Relaxed crystal structures

Al (Fm-3m), relaxed in PBE:
{"group": "Fm-3m", "cell": {"a": 4.04}, "sites": [["Al", "4a", 0, 0, 0]]}

BaAl4 (I4/mmm), relaxed in PBE:
{"group": "I4/mmm", "cell": {"a": 4.572, "c": 11.32}, "sites": [["Ba", "2a", 0, 0, 0], ["Al", "4d", 0, 0.5, 0.25], ["Al", "4e", 0, 0, 0.3811]]}

Ba3Al5 (P63/mmc), relaxed in PBE:
{"group": "P6_3/mmc", "cell": {"a": 6.051, "c": 14.761}, "sites": [["Ba", "2a", 0, 0, 0], ["Ba", "4f", "2/3", "1/3", 0.1261], ["Al", "4f", "1/3", "2/3", 0.1146], ["Al", "6h", 0.1553, 0.3106, 0.25]]}

Ba7Al10 (R-3m), relaxed in PBE:
{"group": "R-3m", "cell": {"a": 6.06, "c": 49.15}, "sites": [["Ba", "3a", 0, 0, 0], ["Ba", "6c", 0, 0, 0.14], ["Ba", "6c", 0, 0, 0.371], ["Ba", "6c", 0, 0, 0.4471], ["Al", "6c", 0, 0, 0.299], ["Al", "6c", 0, 0, 0.2161], ["Al", "18h", 0.8425, 0.1575, 0.0753]]}

CsAl7 (R-3m), relaxed in PBE:
{"group": "R-3m", "cell": {"a": 6.815, "c": 29.947}, "sites": [["Cs", "6c", 0, 0, 0.1936], ["Al", "6c", 0, 0, 0.4549], ["Al", "18h", 0.139, 0.278, 0.0738], ["Al", "18h", 0.7988, 0.5976, 0.0175]]}

BaAlSi (P4/nmm), relaxed in PBE:
{"group": "P4/nmm", "origin": 2, "cell": {"a": 4.305, "c": 9.718}, "sites": [["Ba", "2c", 0.25, 0.25, 0.7083], ["Al", "2a", 0.75, 0.25, 0], ["Si", "2c", 0.25, 0.25, 0.1465]]}

Sr5Al9 (R-3m), relaxed in PBE:
{"group": "R-3m", "cell": {"a": 5.869, "c": 35.68}, "sites": [["Sr", "3a", 0, 0, 0], ["Sr", "6c", 0, 0, 0.2831], ["Sr", "6c", 0, 0, 0.1833], ["Al", "3b", 0, 0, 0.5], ["Al", "6c", 0, 0, 0.3758], ["Al", "18h", 0.1626, 0.3252, 0.101]]}

Ba3Al8 (I4/mmm), relaxed in PBE:
{"group": "I4/mmm", "cell": {"a": 4.579, "c": 28.012}, "sites": [["Ba", "2a", 0, 0, 0], ["Ba", "4e", 0, 0, 0.3039], ["Al", "4e", 0, 0, 0.4517], ["Al", "4e", 0, 0, 0.1572], ["Al", "8g", 0, 0.5, 0.1009]]}

Ba3Ga2Al6 (I4/mmm), relaxed in PBE:
{"group": "I4/mmm", "cell": {"a": 4.543, "c": 27.948}, "sites": [["Ba", "2a", 0, 0, 0], ["Ba", "4e", 0, 0, 0.3041], ["Al", "4e", 0, 0, 0.4513], ["Ga", "4e", 0, 0, 0.1587], ["Al", "8g", 0, 0.5, 0.1016]]}

BaMgSi (P4/nmm), relaxed in PBE:
{"group": "P4/nmm", "origin": 2, "cell": {"a": 4.648, "c": 7.89}, "sites": [["Ba", "2c", 0.25, 0.25, 0.663], ["Mg", "2a", 0.75, 0.25, 0], ["Si", "2c", 0.25, 0.25, 0.2046]]}

Ba2MgAl4Si (Pmmn), relaxed in PBE:
{"group": "Pmmn", "origin": 2, "cell": {"a": 4.588, "b": 4.587, "c": 19.382}, "sites": [["Ba", "2a", 0.25, 0.25, 0.8561], ["Ba", "2a", 0.25, 0.25, 0.4302], ["Al", "2b", 0.25, 0.75, 0.0001], ["Al", "2a", 0.25, 0.25, 0.0762], ["Al", "2a", 0.25, 0.25, 0.215], ["Mg", "2b", 0.25, 0.75, 0.2953], ["Al", "2b", 0.25, 0.75, 0.7065], ["Si", "2a", 0.25, 0.25, 0.6232]]}

Ba2MgAl4Si (P4mm), relaxed in PBE:
{"group": "P4mm", "cell": {"a": 4.603, "c": 19.385}, "sites": [["Ba", "1a", 0, 0, 0], ["Si", "1b", 0.5, 0.5, 0.0544], ["Mg", "2c", 0.5, 0, 0.1394], ["Si", "1a", 0, 0, 0.2181], ["Ba", "1b", 0.5, 0.5, 0.2848], ["Al", "1a", 0, 0, 0.3492], ["Al", "2c", 0.5, 0, 0.4261], ["Al", "1b", 0.5, 0.5, 0.5018], ["Ba", "1a", 0, 0, 0.5727], ["Al", "1b", 0.5, 0.5, 0.641], ["Al", "2c", 0.5, 0, 0.7165], ["Al", "1a", 0, 0, 0.7973], ["Ba", "1b", 0.5, 0.5, 0.8532]]}
